Relaxed point defects in Ga14SO20 (P-1)

Each is one defect in a periodic cell, named by the atoms that it adds and removes. Nearby atoms may have rearranged, and its site needn't be the most stable one. Unless it was free, the lattice is the bulk crystal's, which may come from another functional.

One interstitial S atom (Ga56O80S5, charge -2), loosely relaxed in r2SCAN:
141
Lattice="6.6568 -8.696 -0.006 1.423 4.2232 -11.3742 8.6849 8.681 0.0132" pbc="T T T"
Ga 8.934 1.307 -11.319
O 8.172 8.676 -11.266
Ga 12.127 2.241 -11.161
O 7.407 0.035 -11.112
Ga 4.313 2.137 -11.022
O 6.809 -2.713 -10.927
S 7.307 2.833 -10.863
S 14.884 2.884 -10.916
O 7.791 5.945 -10.94
O 4.863 0.286 -10.648
O 12.265 0.664 -10.197
O 12.304 3.584 -9.877
O 4.8 3.69 -9.941
O 5.135 6.522 -9.944
O 12.815 6.452 -9.939
Ga 10.754 -0.43 -9.667
Ga 8.019 4.582 -9.746
Ga 15.7 4.559 -9.746
Ga 11.887 8.373 -9.713
Ga 6.323 0.356 -9.582
Ga 3.619 5.193 -9.615
Ga 11.239 5.176 -9.62
O 9.522 1.059 -9.455
O 3.364 1.612 -9.491
O 10.162 6.794 -9.452
Ga 7.35 9.111 -9.512
O 9.214 -1.724 -9.418
O 9.688 4.079 -9.203
O 2.044 4.166 -9.178
S 9.701 9.489 -9.147
O 6.445 -1.192 -8.558
O 7.387 7.489 -8.559
O 6.47 1.69 -8.291
Ga 2.257 2.532 -8.275
Ga 9.776 2.471 -8.306
O 6.887 4.685 -8.281
O 14.558 4.682 -8.287
O 13.99 1.747 -8.169
Ga 5.376 3.295 -8.128
Ga 12.987 3.333 -8.069
Ga 5.879 6.468 -7.999
Ga 13.563 6.451 -8.021
Ga 9.136 7.303 -7.95
Ga 8.147 -1.434 -7.911
O 11.332 -0.708 -7.826
O 12.017 5.132 -7.767
O 4.351 5.162 -7.771
O 12.403 8.004 -7.848
O 11.437 2.268 -7.566
O 3.871 2.464 -7.24
O 8.189 -3.003 -6.926
O 9.197 5.698 -6.949
O 8.701 2.766 -6.791
O 7.715 -5.871 -6.734
O 8.441 -0.045 -6.747
Ga 4.012 0.716 -6.672
Ga 11.678 0.683 -6.672
O 9.326 8.561 -6.59
Ga 7.203 1.465 -6.505
Ga 14.873 1.484 -6.476
Ga 6.648 -4.107 -6.421
Ga 7.672 4.6 -6.432
Ga 9.893 -3.308 -6.298
Ga 10.887 5.383 -6.294
O 5.462 -2.558 -6.21
O 6.197 3.272 -6.188
O 13.81 3.3 -6.162
O 6.477 6.126 -6.178
O 5.698 0.374 -5.996
O 13.346 0.388 -5.96
O 11.027 3.822 -5.333
O 10.273 -1.907 -5.181
O 2.892 0.916 -5.158
O 10.567 0.931 -5.17
O 3.327 3.926 -5.194
O 11.276 6.746 -5.136
Ga 5.817 -1.192 -5.049
Ga 9.069 -0.394 -4.953
Ga 6.87 7.509 -5.049
Ga 1.82 2.742 -4.86
Ga 9.507 2.702 -4.892
Ga 10.083 8.276 -4.895
Ga 5.065 3.525 -4.723
Ga 12.729 3.551 -4.666
O 8.31 4.231 -4.652
O 7.247 -4.434 -4.611
O 7.997 1.388 -4.608
O 9.008 10.118 -4.555
O 7.533 -1.487 -4.432
O 8.544 7.188 -4.351
O 5.218 1.957 -3.765
O 12.884 1.956 -3.76
O 4.708 -0.923 -3.571
O 12.381 -0.934 -3.589
O 4.41 -3.746 -3.532
Ga 7.594 -3.064 -3.458
O 5.415 4.911 -3.546
Ga 8.64 5.578 -3.463
Ga 10.86 -2.268 -3.363
Ga 3.188 -2.259 -3.314
Ga 3.67 0.902 -3.26
Ga 11.333 0.906 -3.258
O 2.171 -0.494 -3.064
O 9.841 -0.504 -3.086
Ga 6.918 1.666 -3.089
Ga 14.579 1.724 -3.063
O 2.494 2.445 -3.075
O 10.149 2.432 -3.105
O 9.305 -3.308 -2.808
O 10.342 5.317 -2.817
O 7.017 0.048 -2.175
O 14.674 0.096 -2.163
O 6.535 -2.759 -1.952
O 7.263 3.08 -1.977
O 7.552 5.905 -1.973
O 6.24 -5.557 -1.934
Ga 9.475 -4.895 -1.864
Ga 13.111 -0.98 -1.774
Ga 10.484 3.743 -1.84
Ga 4.991 -4.046 -1.676
Ga 5.437 -0.997 -1.715
Ga 6.014 4.578 -1.732
Ga 1.009 -0.38 -1.625
Ga 8.706 -0.4 -1.624
O 11.589 -2.316 -1.452
O 4.391 0.612 -1.483
O 12.03 0.592 -1.477
O 3.9 -2.294 -1.403
O 12.227 3.375 -1.369
O 4.507 3.482 -1.218
O 8.959 -1.788 -0.46
S 1.799 1.317 -0.492
S 9.462 1.323 -0.522
O 9.88 6.871 -0.519
O 8.501 -4.555 -0.287
O 9.468 4.134 -0.289
Ga 4.626 1.939 -0.198
Ga 12.323 1.938 -0.199
Ga 6.871 -5.832 -0.094
Ga 7.835 2.845 -0.073
Ga 8.393 5.754 -0.084

One interstitial S atom (Ga56O80S5, charge -1, atomic moments summing to 0.8 μB), loosely relaxed in r2SCAN:
141
Lattice="6.6568 -8.696 -0.006 1.423 4.2232 -11.3742 8.6849 8.681 0.0132" pbc="T T T"
Ga 8.92 1.319 -11.32
O 8.157 8.693 -11.264
Ga 12.114 2.251 -11.179
O 7.396 0.037 -11.104
Ga 4.246 2.098 -11.037
S 14.843 2.918 -10.951
O 6.829 -2.717 -10.927
S 7.289 2.847 -10.858
O 7.818 5.973 -10.935
O 4.839 0.374 -10.504
O 12.221 0.659 -10.226
O 4.692 3.551 -9.887
O 12.298 3.573 -9.874
O 12.867 6.42 -9.948
O 5.155 6.484 -9.943
Ga 15.702 4.55 -9.752
Ga 8.028 4.586 -9.761
Ga 10.725 -0.43 -9.664
Ga 11.914 8.189 -9.719
O 3.022 1.412 -9.568
Ga 3.628 5.172 -9.612
Ga 11.26 5.175 -9.606
Ga 6.375 0.362 -9.547
O 9.511 1.077 -9.454
Ga 7.271 9.082 -9.545
O 9.225 -1.728 -9.406
O 10.301 6.913 -9.402
O 9.696 4.118 -9.191
O 2.046 4.157 -9.179
S 9.626 9.662 -9.159
O 7.428 7.489 -8.58
O 6.462 -1.204 -8.55
O 6.524 1.698 -8.275
Ga 9.788 2.49 -8.307
O 6.892 4.682 -8.296
O 14.575 4.661 -8.28
O 13.997 1.706 -8.186
Ga 2.228 2.584 -8.203
Ga 5.416 3.288 -8.106
Ga 13.006 3.321 -8.075
Ga 13.594 6.429 -7.996
Ga 5.894 6.462 -8.012
Ga 8.159 -1.445 -7.895
Ga 9.172 7.333 -7.941
O 11.361 -0.707 -7.843
O 4.363 5.14 -7.776
O 12.038 5.123 -7.764
O 12.427 7.97 -7.838
O 11.452 2.261 -7.575
O 3.887 2.371 -7.365
O 9.211 5.717 -6.966
O 8.2 -3.016 -6.92
O 8.716 2.781 -6.788
O 7.713 -5.857 -6.696
O 8.461 -0.05 -6.742
Ga 4.019 0.675 -6.659
Ga 11.675 0.679 -6.671
O 9.355 8.591 -6.598
Ga 7.227 1.46 -6.494
Ga 14.865 1.481 -6.453
Ga 6.659 -4.109 -6.398
Ga 7.689 4.605 -6.44
Ga 9.908 -3.31 -6.299
Ga 10.897 5.391 -6.299
O 5.474 -2.573 -6.187
O 6.195 3.271 -6.197
O 13.817 3.28 -6.171
O 6.49 6.126 -6.196
O 5.713 0.365 -5.994
O 13.344 0.386 -5.959
O 11.032 3.829 -5.341
O 3.345 3.879 -5.256
O 10.278 -1.91 -5.183
O 2.903 0.919 -5.158
O 10.57 0.937 -5.168
O 11.283 6.75 -5.136
Ga 6.867 7.504 -5.054
Ga 5.824 -1.195 -5.035
Ga 9.072 -0.396 -4.947
Ga 9.515 2.714 -4.889
Ga 10.088 8.279 -4.894
Ga 1.822 2.745 -4.838
Ga 5.072 3.524 -4.723
Ga 12.731 3.557 -4.676
O 8.309 4.237 -4.659
O 7.248 -4.437 -4.589
O 8.006 1.393 -4.609
O 9.008 10.118 -4.55
O 7.539 -1.486 -4.421
O 8.546 7.191 -4.363
O 5.219 1.957 -3.768
O 12.879 1.974 -3.75
O 4.71 -0.926 -3.56
O 12.376 -0.932 -3.601
O 5.41 4.918 -3.561
O 4.407 -3.749 -3.53
Ga 8.64 5.584 -3.472
Ga 7.595 -3.06 -3.445
Ga 10.854 -2.263 -3.365
Ga 3.187 -2.259 -3.311
Ga 3.676 0.9 -3.259
Ga 11.327 0.914 -3.272
O 2.174 -0.489 -3.068
O 9.838 -0.496 -3.084
Ga 6.917 1.667 -3.1
Ga 14.576 1.731 -3.065
O 2.502 2.446 -3.068
O 10.146 2.442 -3.096
O 9.31 -3.318 -2.818
O 10.337 5.323 -2.817
O 7.013 0.063 -2.169
O 14.672 0.102 -2.172
O 7.253 3.097 -1.998
O 7.544 5.908 -1.984
O 6.229 -5.555 -1.926
Ga 9.474 -4.893 -1.856
O 6.533 -2.753 -1.939
Ga 13.104 -0.966 -1.798
Ga 10.48 3.755 -1.836
Ga 4.993 -4.039 -1.681
Ga 5.431 -0.994 -1.707
Ga 5.997 4.592 -1.749
Ga 1.011 -0.356 -1.635
Ga 8.701 -0.383 -1.624
O 11.578 -2.315 -1.465
O 4.393 0.617 -1.477
O 12.018 0.605 -1.498
O 3.886 -2.307 -1.392
O 12.21 3.427 -1.285
O 4.509 3.489 -1.215
O 8.946 -1.777 -0.467
S 1.81 1.317 -0.48
S 9.454 1.335 -0.496
O 9.856 6.883 -0.539
O 8.489 -4.55 -0.283
O 9.44 4.149 -0.285
Ga 4.646 1.946 -0.205
Ga 12.359 1.917 -0.222
Ga 6.876 -5.828 -0.095
Ga 7.83 2.873 -0.136
Ga 8.355 5.782 -0.123

One interstitial Ga atom (Ga57O80S4, charge +3), loosely relaxed in r2SCAN:
141
Lattice="6.6568 -8.696 -0.006 1.423 4.2232 -11.3742 8.6849 8.681 0.0132" pbc="T T T"
Ga 1.429 4.23 -11.37
Ga 8.885 1.343 -11.286
Ga 4.387 2.289 -11.229
Ga 12.064 2.267 -11.154
Ga 9.83 9.969 -11.195
O 7.304 0.038 -11.108
O 8.278 8.74 -11.075
O 6.95 -2.796 -10.903
S 7.26 2.861 -10.88
O 7.856 5.987 -10.919
S 15.02 2.975 -10.809
O 4.54 0.705 -10.237
O 12.233 0.69 -10.199
O 5.168 6.544 -9.964
O 4.663 3.595 -9.936
O 12.374 3.594 -9.9
O 12.882 6.513 -9.889
Ga 8.054 4.576 -9.763
Ga 10.77 -0.417 -9.699
Ga 3.715 5.233 -9.671
Ga 6.24 0.379 -9.572
Ga 11.289 5.186 -9.608
Ga 11.748 8.285 -9.629
Ga 7.254 9.075 -9.497
O 9.155 -1.756 -9.42
O 9.479 1.026 -9.412
O 1.999 4.193 -9.361
O 10.239 6.991 -9.387
O 10.524 9.806 -9.411
O 9.729 4.11 -9.199
Ga 7.317 -3.162 -9.048
O 6.566 -1.268 -8.602
O 7.42 7.51 -8.536
O 6.522 1.688 -8.293
O 14.244 1.727 -8.285
Ga 9.831 2.48 -8.298
Ga 2.088 2.576 -8.315
O 6.878 4.698 -8.322
Ga 5.388 3.28 -8.155
O 14.558 4.737 -8.208
Ga 13.092 3.278 -8.133
Ga 5.887 6.467 -7.968
Ga 8.343 -1.117 -7.869
Ga 13.485 6.455 -7.91
Ga 9.137 7.267 -7.898
O 11.297 -0.725 -7.831
O 3.74 -0.646 -7.837
O 12.018 5.115 -7.778
O 4.355 5.152 -7.817
O 11.53 2.214 -7.622
O 3.802 2.305 -7.648
O 8.178 -2.927 -7.143
O 9.195 5.694 -6.919
O 7.707 -5.85 -6.782
O 8.733 2.807 -6.806
Ga 4.045 0.76 -6.678
O 9.451 8.634 -6.709
O 8.533 0.117 -6.646
Ga 11.688 0.655 -6.648
Ga 14.9 1.471 -6.483
Ga 7.219 1.557 -6.474
Ga 7.669 4.576 -6.496
Ga 6.573 -4.093 -6.354
Ga 9.872 -3.283 -6.356
Ga 10.894 5.344 -6.307
O 13.816 3.237 -6.184
O 6.138 3.275 -6.243
O 6.523 6.132 -6.159
O 5.458 -2.521 -6.137
O 13.396 0.349 -5.999
O 5.738 0.425 -6.02
O 3.374 3.878 -5.355
O 11.038 3.807 -5.332
O 10.25 -1.906 -5.198
O 2.954 0.992 -5.169
O 11.319 6.752 -5.214
O 10.635 0.955 -5.114
Ga 5.883 -1.111 -5.043
Ga 6.902 7.508 -5
Ga 10.198 8.32 -5
Ga 9.106 -0.348 -4.864
Ga 9.558 2.675 -4.881
Ga 1.866 2.759 -4.869
Ga 12.731 3.471 -4.672
Ga 5.084 3.575 -4.71
O 8.241 4.111 -4.713
O 7.319 -4.402 -4.644
O 8.042 1.423 -4.55
O 9.063 10.078 -4.57
O 7.581 -1.465 -4.434
O 8.594 7.15 -4.21
O 12.972 1.924 -3.704
O 5.24 2.017 -3.734
O 4.755 -0.884 -3.576
Ga 7.637 -3.037 -3.454
O 12.416 -0.925 -3.54
O 13.034 4.877 -3.515
O 5.477 4.955 -3.525
Ga 8.426 5.336 -3.481
Ga 3.29 -2.223 -3.439
Ga 10.885 -2.24 -3.388
Ga 3.679 0.949 -3.226
Ga 11.387 0.948 -3.203
O 2.212 -0.511 -3.145
Ga 6.941 1.749 -3.061
O 2.525 2.5 -3.07
O 10.252 2.538 -3.062
O 9.895 -0.47 -3.036
Ga 14.685 1.65 -3.035
O 9.354 -3.284 -2.819
O 10.206 5.491 -2.753
Ga 9.448 7.383 -2.313
O 7.043 0.121 -2.156
O 6.533 -2.763 -1.967
O 14.772 0.033 -1.995
O 6.249 -5.578 -1.942
Ga 9.517 -4.849 -1.859
O 7.298 3.207 -1.949
O 7.62 5.987 -1.933
Ga 10.531 3.847 -1.782
Ga 5.022 -4.059 -1.724
Ga 5.484 -0.957 -1.747
Ga 13.055 -1.008 -1.686
Ga 5.999 4.643 -1.657
Ga 8.719 -0.347 -1.596
O 3.892 -2.286 -1.463
O 4.396 0.633 -1.459
O 11.604 -2.319 -1.391
O 12.109 0.631 -1.419
O 4.538 3.535 -1.158
O 12.231 3.523 -1.116
S 1.751 1.254 -0.546
S 9.511 1.368 -0.475
O 9.822 7.024 -0.453
O 8.914 -1.758 -0.44
O 8.493 -4.511 -0.282
Ga 6.942 -5.74 -0.157
Ga 4.704 1.957 -0.202
O 9.466 4.19 -0.245
Ga 12.385 1.938 -0.126
Ga 7.885 2.887 -0.071

One interstitial Ga atom (Ga57O80S4, charge +1), loosely relaxed in r2SCAN:
141
Lattice="6.6568 -8.696 -0.006 1.423 4.2232 -11.3742 8.6849 8.681 0.0132" pbc="T T T"
Ga 8.924 1.299 -11.349
Ga 4.351 2.041 -11.277
Ga 5.618 4.598 -11.326
Ga 9.895 10.034 -11.297
Ga 12.103 2.258 -11.178
O 7.304 0.101 -11.101
Ga 6.323 6.692 -11.103
O 8.31 8.781 -11.086
O 6.814 -2.682 -10.921
S 14.951 2.877 -10.891
S 7.366 2.954 -10.949
O 8.079 6.194 -10.66
O 4.559 0.615 -10.179
O 12.224 0.705 -10.16
O 4.636 3.541 -10.053
O 12.366 3.595 -9.91
O 12.836 6.489 -9.919
Ga 15.692 4.588 -9.763
Ga 8.089 4.64 -9.705
O 5.025 6.767 -9.698
Ga 11.293 5.189 -9.611
Ga 11.734 8.255 -9.575
Ga 10.674 -0.313 -9.487
Ga 6.286 0.414 -9.536
Ga 3.462 5.321 -9.523
Ga 7.302 9.191 -9.515
O 10.544 9.794 -9.456
O 9.114 -1.674 -9.394
O 9.466 1.14 -9.45
O 10.282 6.992 -9.343
O 2.028 4.126 -9.207
O 9.75 4.126 -9.174
O 6.398 -1.142 -8.547
O 7.365 7.614 -8.505
O 6.559 1.776 -8.317
O 14.265 1.794 -8.275
Ga 2.127 2.505 -8.296
Ga 9.816 2.52 -8.27
O 6.847 4.717 -8.316
O 14.57 4.684 -8.307
Ga 5.402 3.321 -8.123
Ga 13.066 3.315 -8.121
Ga 13.558 6.442 -8.023
Ga 8.076 -1.407 -7.858
Ga 5.807 6.563 -7.905
Ga 9.099 7.29 -7.927
O 4.322 5.101 -7.8
O 12.038 5.104 -7.786
O 12.381 7.973 -7.789
O 3.858 2.255 -7.681
O 11.213 -0.658 -7.642
O 11.522 2.248 -7.62
O 8.197 -3.015 -6.952
O 9.154 5.688 -6.983
O 7.733 -5.895 -6.782
O 8.721 2.8 -6.775
O 9.452 8.66 -6.752
O 8.428 -0.03 -6.709
Ga 4.029 0.701 -6.686
Ga 11.673 0.745 -6.578
Ga 6.661 -4.125 -6.451
Ga 7.234 1.505 -6.507
Ga 14.903 1.482 -6.488
Ga 7.636 4.608 -6.427
Ga 10.862 5.349 -6.358
Ga 9.883 -3.325 -6.284
O 5.501 -2.589 -6.255
O 6.15 3.278 -6.211
O 13.836 3.257 -6.21
O 6.439 6.136 -6.169
O 5.724 0.418 -6.025
O 13.382 0.403 -5.996
O 3.381 3.795 -5.353
O 11.018 3.802 -5.373
O 10.259 -1.942 -5.15
Ga 5.912 -1.197 -5.173
O 2.913 0.939 -5.201
O 11.241 6.732 -5.236
O 10.564 0.966 -5.108
Ga 6.835 7.533 -5.04
Ga 10.069 8.265 -4.985
Ga 9.092 -0.38 -4.929
Ga 1.848 2.725 -4.855
Ga 9.493 2.739 -4.841
O 7.299 -4.458 -4.656
Ga 5.081 3.524 -4.686
Ga 12.724 3.498 -4.733
O 8.002 1.432 -4.58
O 8.281 4.258 -4.645
O 9.031 10.105 -4.59
O 7.571 -1.491 -4.425
O 8.536 7.199 -4.444
O 4.735 -1.074 -3.77
O 5.215 1.956 -3.716
O 12.894 1.954 -3.747
O 4.393 -3.822 -3.579
O 12.381 -0.914 -3.577
Ga 7.688 -3.098 -3.506
Ga 3.198 -2.302 -3.464
O 5.429 4.921 -3.541
Ga 8.637 5.625 -3.48
Ga 3.648 0.859 -3.365
Ga 10.87 -2.259 -3.338
O 2.139 -0.537 -3.166
Ga 11.339 0.915 -3.218
O 9.849 -0.494 -3.06
Ga 6.929 1.715 -3.061
Ga 14.598 1.696 -3.085
O 2.533 2.433 -3.063
O 10.179 2.469 -3.06
O 9.362 -3.373 -2.808
O 10.349 5.355 -2.847
O 7.021 0.081 -2.178
O 14.719 0.083 -2.176
O 6.582 -2.816 -2.008
Ga 5.557 -1.162 -2.017
O 7.579 5.942 -1.964
O 6.239 -5.592 -1.926
O 7.264 3.128 -1.918
Ga 9.515 -4.94 -1.804
Ga 5.008 -4.119 -1.763
Ga 13.155 -0.972 -1.763
Ga 10.514 3.807 -1.844
Ga 1.062 -0.376 -1.675
O 4.237 0.154 -1.749
Ga 6.079 4.672 -1.735
Ga 8.707 -0.362 -1.607
O 3.968 -2.436 -1.457
O 12.093 0.61 -1.465
O 11.614 -2.273 -1.436
O 12.197 3.501 -1.158
O 4.583 3.628 -1.119
O 8.934 -1.781 -0.47
S 1.806 1.323 -0.454
S 9.519 1.33 -0.483
O 9.931 6.89 -0.512
O 8.442 -4.562 -0.284
O 9.487 4.188 -0.284
Ga 12.319 1.934 -0.182
Ga 6.837 -5.776 -0.064
Ga 7.986 2.951 -0.108

O in place of one Ga atom (Ga55O81S4, charge +1), loosely relaxed in r2SCAN:
140
Lattice="6.6568 -8.696 -0.006 1.423 4.2232 -11.3742 8.6849 8.681 0.0132" pbc="T T T"
Ga 8.926 1.296 -11.295
Ga 4.37 2.123 -11.293
Ga 8.196 -1.446 -11.244
Ga 12.08 2.254 -11.172
Ga 9.852 10.021 -11.234
O 7.245 0.212 -11.093
O 8.259 8.744 -11.095
S 7.353 3.106 -11.027
O 7.871 6.009 -10.974
O 6.849 -2.71 -10.924
S 14.901 2.879 -10.883
O 4.286 3.979 -10.631
O 6.097 2.435 -10.365
O 4.434 0.642 -10.191
O 12.174 0.684 -10.197
O 12.327 3.594 -9.907
O 12.811 6.494 -9.942
O 5.21 6.687 -9.883
Ga 15.744 4.564 -9.729
Ga 10.675 -0.482 -9.603
Ga 8.081 4.775 -9.642
Ga 11.287 5.191 -9.621
Ga 11.664 8.248 -9.607
O 9.031 -1.521 -9.517
Ga 6.173 0.55 -9.492
O 9.505 1.142 -9.473
Ga 7.22 9.084 -9.518
O 10.18 6.95 -9.403
O 10.452 9.75 -9.406
O 2.039 4.103 -9.27
O 9.717 4.126 -9.226
O 6.352 -1.075 -8.564
O 7.409 7.496 -8.559
Ga 2.114 2.566 -8.355
O 14.204 1.738 -8.302
Ga 9.802 2.52 -8.281
O 6.894 4.656 -8.273
O 14.545 4.722 -8.305
O 6.523 1.779 -8.122
Ga 13.058 3.305 -8.132
Ga 5.775 6.435 -8.002
Ga 13.548 6.478 -8.023
Ga 8.073 -1.392 -7.943
Ga 9.112 7.301 -7.889
O 11.248 -0.725 -7.762
Ga 5.403 3.364 -7.844
O 12.025 5.132 -7.793
O 12.309 7.967 -7.795
O 3.851 2.253 -7.726
O 4.486 5.03 -7.659
O 11.504 2.249 -7.619
O 8.184 -2.97 -6.957
O 9.211 5.692 -6.958
O 7.717 -5.893 -6.789
O 8.411 -0.052 -6.709
Ga 3.988 0.709 -6.708
Ga 11.664 0.686 -6.662
O 8.749 2.809 -6.742
O 9.443 8.662 -6.72
Ga 6.658 -4.082 -6.48
Ga 14.89 1.496 -6.518
Ga 9.899 -3.337 -6.367
Ga 7.249 1.481 -6.416
Ga 7.68 4.635 -6.362
Ga 10.916 5.387 -6.32
O 5.462 -2.534 -6.207
O 13.84 3.274 -6.234
O 6.528 6.174 -6.196
O 13.368 0.415 -6.01
O 6.199 3.288 -6.048
O 5.65 0.459 -5.937
O 3.341 3.806 -5.321
O 11.071 3.84 -5.344
O 10.241 -1.953 -5.176
O 2.893 0.975 -5.189
O 11.29 6.779 -5.172
Ga 5.829 -1.143 -5.093
O 10.583 0.954 -5.149
Ga 6.87 7.549 -5.052
Ga 9.098 -0.405 -4.962
Ga 10.08 8.305 -4.955
Ga 1.8 2.739 -4.889
Ga 9.544 2.749 -4.858
O 7.246 -4.445 -4.662
Ga 12.779 3.539 -4.723
O 8.007 1.43 -4.554
Ga 5.029 3.554 -4.624
O 8.344 4.271 -4.607
O 9.018 10.106 -4.577
O 7.507 -1.43 -4.377
O 8.568 7.24 -4.378
O 12.944 2.007 -3.716
O 4.452 -3.752 -3.568
Ga 7.661 -3.071 -3.55
O 12.408 -0.874 -3.577
O 4.712 -0.825 -3.56
O 5.156 1.999 -3.588
O 5.428 4.975 -3.548
Ga 3.194 -2.276 -3.397
Ga 10.88 -2.219 -3.368
Ga 8.649 5.64 -3.437
Ga 3.588 0.944 -3.322
Ga 11.377 0.934 -3.257
O 2.203 -0.472 -3.093
O 9.848 -0.477 -3.09
Ga 6.926 1.739 -3.064
O 10.212 2.475 -3.073
Ga 14.643 1.727 -3.04
O 2.395 2.443 -3.019
O 9.336 -3.307 -2.851
O 10.369 5.355 -2.823
O 6.975 0.123 -2.1
O 14.759 0.14 -2.081
O 6.594 -2.82 -2.005
O 7.549 5.971 -1.967
Ga 9.462 -4.856 -1.876
Ga 5.596 -1.188 -1.934
O 7.234 3.163 -1.945
O 6.274 -5.61 -1.815
Ga 10.495 3.797 -1.813
Ga 5.045 -4.112 -1.748
Ga 13.154 -0.94 -1.738
Ga 6.055 4.723 -1.735
Ga 1.063 -0.424 -1.634
Ga 8.716 -0.357 -1.641
O 3.972 -2.283 -1.513
O 12.093 0.657 -1.473
O 11.578 -2.244 -1.447
O 3.777 0.996 -1.157
O 4.531 3.662 -1.223
O 12.21 3.558 -1.144
O 9.892 6.789 -0.554
O 8.897 -1.782 -0.493
S 9.475 1.341 -0.501
O 8.417 -4.641 -0.327
O 9.427 4.155 -0.284
S 2.41 0.834 -0.227
Ga 12.354 1.965 -0.177
Ga 7.892 2.927 -0.12
Ga 4.753 2.322 -0.021

O in place of one Ga atom (Ga55O81S4, charge +3), loosely relaxed in r2SCAN:
140
Lattice="6.6568 -8.696 -0.006 1.423 4.2232 -11.3742 8.6849 8.681 0.0132" pbc="T T T"
Ga 8.898 1.332 -11.353
Ga 9.27 7.177 -11.365
Ga 9.922 9.981 -11.28
Ga 4.452 2.26 -11.16
Ga 12.286 2.311 -11.164
O 7.326 0.083 -11.11
O 8.331 8.786 -11.063
O 6.917 -2.719 -10.95
S 7.321 2.891 -10.885
S 14.978 2.886 -10.875
O 7.935 5.975 -10.884
O 4.577 0.659 -10.237
O 12.263 0.712 -10.236
O 12.73 6.431 -10.066
O 5.166 6.52 -9.967
O 4.709 3.613 -9.903
O 12.366 3.646 -9.893
Ga 10.776 -0.412 -9.674
Ga 8.077 4.582 -9.717
Ga 15.735 4.592 -9.713
Ga 11.781 8.226 -9.694
Ga 6.272 0.408 -9.551
O 9.612 1.155 -9.561
O 9.216 -1.688 -9.457
Ga 3.638 5.205 -9.529
Ga 11.325 5.19 -9.467
O 10.207 6.86 -9.508
Ga 7.28 9.107 -9.505
O 10.553 9.722 -9.457
O 9.783 4.099 -9.276
O 2.07 4.117 -9.185
O 6.413 -1.192 -8.615
O 7.457 7.526 -8.565
O 6.606 1.744 -8.324
O 14.257 1.749 -8.283
Ga 2.169 2.475 -8.306
Ga 9.846 2.491 -8.293
O 6.919 4.717 -8.298
O 14.574 4.708 -8.283
Ga 5.433 3.283 -8.133
Ga 13.1 3.286 -8.078
Ga 5.91 6.481 -8.001
Ga 8.126 -1.395 -7.939
Ga 13.595 6.453 -7.944
Ga 9.159 7.249 -7.916
O 12.366 7.935 -7.869
O 11.37 -0.685 -7.834
O 12.067 5.121 -7.714
O 4.387 5.172 -7.75
O 3.877 2.223 -7.648
O 11.538 2.238 -7.592
O 8.213 -2.959 -6.952
O 9.253 5.654 -6.978
O 7.753 -5.902 -6.791
O 8.472 -0.015 -6.773
O 8.772 2.771 -6.765
Ga 4.018 0.656 -6.69
O 9.492 8.623 -6.747
Ga 11.677 0.674 -6.617
Ga 7.235 1.495 -6.507
Ga 14.937 1.462 -6.497
Ga 6.702 -4.097 -6.424
Ga 7.701 4.599 -6.433
Ga 9.907 -3.243 -6.286
O 6.212 3.28 -6.264
O 5.507 -2.574 -6.174
O 13.876 3.266 -6.194
Ga 10.915 5.344 -6.238
O 6.525 6.152 -6.179
O 5.735 0.346 -6.095
O 13.391 0.404 -5.979
O 3.411 3.879 -5.363
O 11.057 3.784 -5.277
O 2.949 0.94 -5.178
O 11.319 6.762 -5.159
O 10.228 -1.862 -5.081
Ga 5.866 -1.168 -5.074
O 10.583 0.91 -5.068
Ga 9.022 -0.34 -4.972
Ga 6.898 7.534 -5.027
Ga 10.154 8.312 -4.951
Ga 1.908 2.745 -4.889
Ga 9.5 2.7 -4.786
Ga 5.132 3.586 -4.775
Ga 12.798 3.549 -4.696
O 7.353 -4.416 -4.639
O 8.326 4.237 -4.638
O 9.082 10.103 -4.592
O 7.985 1.371 -4.508
O 8.604 7.225 -4.378
O 7.549 -1.408 -4.348
O 5.267 1.997 -3.923
O 12.973 2.006 -3.701
O 4.782 -0.937 -3.575
O 12.38 -0.885 -3.565
O 5.511 4.93 -3.562
O 4.447 -3.751 -3.531
Ga 7.71 -3.038 -3.482
Ga 8.67 5.601 -3.476
Ga 10.955 -2.298 -3.353
Ga 3.252 -2.234 -3.367
Ga 3.777 0.97 -3.23
Ga 11.453 0.973 -3.232
O 2.257 -0.465 -3.059
Ga 14.695 1.724 -3.077
O 2.563 2.497 -3.091
O 10.183 2.408 -2.963
Ga 6.811 1.622 -2.933
O 9.401 -3.278 -2.793
O 9.855 -0.462 -2.778
O 10.384 5.381 -2.808
O 14.688 0.088 -2.169
O 6.297 -5.554 -1.926
Ga 9.597 -4.865 -1.874
O 6.624 -2.751 -1.949
O 7.672 0.022 -1.9
O 7.333 3.05 -1.859
O 7.633 5.906 -1.937
Ga 5.562 -1.078 -1.764
O 5.321 0.806 -1.806
Ga 10.562 3.822 -1.84
Ga 5.066 -4.066 -1.735
Ga 13.145 -0.956 -1.738
Ga 6.131 4.622 -1.74
Ga 9.664 8.105 -1.724
S 9.1 -0.126 -1.454
O 11.677 -2.304 -1.447
O 3.975 -2.24 -1.424
O 11.999 0.619 -1.405
O 12.256 3.54 -1.156
O 4.637 3.559 -1.186
O 3.169 1.186 -0.997
O 9.099 -1.471 -0.633
O 9.97 6.805 -0.47
S 1.681 1.13 -0.426
O 8.513 -4.521 -0.337
O 9.483 3.969 -0.279
Ga 4.772 1.958 -0.234
Ga 12.431 1.96 -0.201
Ga 6.91 -5.738 -0.08
